Relaxed structures: Sc3C2Cl

In Sc3C2Cl, every Cl atom was replaced by F, Br or I. Each began in the structure of Sc3C2Cl, and the atoms and the lattice relaxed within its symmetry.

Sc3C2Cl (P-3m1), relaxed in r2SCAN (VASP):
{"group": "P-3m1", "cell": {"a": 3.401, "c": 9.041}, "sites": [["C", "2d", "1/3", "2/3", 0.3394], ["Cl", "1a", 0, 0, 0], ["Sc", "1b", 0, 0, 0.5], ["Sc", "2d", "1/3", "2/3", 0.7729]]}

Sc3C2Cl (P-3m1), relaxed in PBEsol (VASP):
{"group": "P-3m1", "cell": {"a": 3.365, "c": 8.935}, "sites": [["C", "2d", "1/3", "2/3", 0.3397], ["Cl", "1a", 0, 0, 0], ["Sc", "1b", 0, 0, 0.5], ["Sc", "2d", "1/3", "2/3", 0.7746]]}

Sc3C2Cl (P-3m1), relaxed in WC (GPAW):
{"group": "P-3m1", "cell": {"a": 3.363, "c": 8.918}, "sites": [["C", "2d", "1/3", "2/3", 0.3395], ["Cl", "1a", 0, 0, 0], ["Sc", "1b", 0, 0, 0.5], ["Sc", "2d", "1/3", "2/3", 0.7748]]}

Sc3C2F (P-3m1), relaxed in WC (GPAW):
{"group": "P-3m1", "cell": {"a": 3.302, "c": 8.161}, "sites": [["C", "2d", "1/3", "2/3", 0.3241], ["F", "1a", 0, 0, 0], ["Sc", "1b", 0, 0, 0.5], ["Sc", "2d", "1/3", "2/3", 0.8037]]}

Sc3C2Br (P-3m1), relaxed in PBEsol (VASP):
{"group": "P-3m1", "cell": {"a": 3.4, "c": 9.205}, "sites": [["Br", "1a", 0, 0, 0], ["C", "2d", "1/3", "2/3", 0.3446], ["Sc", "1b", 0, 0, 0.5], ["Sc", "2d", "1/3", "2/3", 0.7649]]}

Sc3C2Br (P-3m1), relaxed in WC (GPAW):
{"group": "P-3m1", "cell": {"a": 3.398, "c": 9.195}, "sites": [["Br", "1a", 0, 0, 0], ["C", "2d", "1/3", "2/3", 0.3445], ["Sc", "1b", 0, 0, 0.5], ["Sc", "2d", "1/3", "2/3", 0.7649]]}

Sc3C2I (P-3m1), relaxed in r2SCAN (VASP):
{"group": "P-3m1", "cell": {"a": 3.509, "c": 9.637}, "sites": [["C", "2d", "1/3", "2/3", 0.3502], ["I", "1a", 0, 0, 0], ["Sc", "1b", 0, 0, 0.5], ["Sc", "2d", "1/3", "2/3", 0.7513]]}

Sc3C2I (P-3m1), relaxed in PBEsol (VASP):
{"group": "P-3m1", "cell": {"a": 3.468, "c": 9.509}, "sites": [["C", "2d", "1/3", "2/3", 0.3503], ["I", "1a", 0, 0, 0], ["Sc", "1b", 0, 0, 0.5], ["Sc", "2d", "1/3", "2/3", 0.7531]]}

Sc3C2I (P-3m1), relaxed in WC (GPAW):
{"group": "P-3m1", "cell": {"a": 3.468, "c": 9.507}, "sites": [["C", "2d", "1/3", "2/3", 0.3504], ["I", "1a", 0, 0, 0], ["Sc", "1b", 0, 0, 0.5], ["Sc", "2d", "1/3", "2/3", 0.7528]]}

Sc3C2Br (P-3m1), held on the lattice of Sc3C2Cl, relaxed in r2SCAN (VASP):
{"group": "P-3m1", "cell": {"a": 3.401, "c": 9.041}, "sites": [["Br", "1a", 0, 0, 0], ["C", "2d", "1/3", "2/3", 0.3428], ["Sc", "1b", 0, 0, 0.5], ["Sc", "2d", "1/3", "2/3", 0.7674]]}

Sc3C2Br (P-3m1), held on the lattice of Sc3C2Cl, relaxed in PBEsol (VASP):
{"group": "P-3m1", "cell": {"a": 3.365, "c": 8.935}, "sites": [["Br", "1a", 0, 0, 0], ["C", "2d", "1/3", "2/3", 0.3431], ["Sc", "1b", 0, 0, 0.5], ["Sc", "2d", "1/3", "2/3", 0.769]]}

Sc3C2Br (P-3m1), held on the lattice of Sc3C2Cl, relaxed in WC (GPAW):
{"group": "P-3m1", "cell": {"a": 3.363, "c": 8.917}, "sites": [["Br", "1a", 0, 0, 0], ["C", "2d", "1/3", "2/3", 0.343], ["Sc", "1b", 0, 0, 0.5], ["Sc", "2d", "1/3", "2/3", 0.769]]}
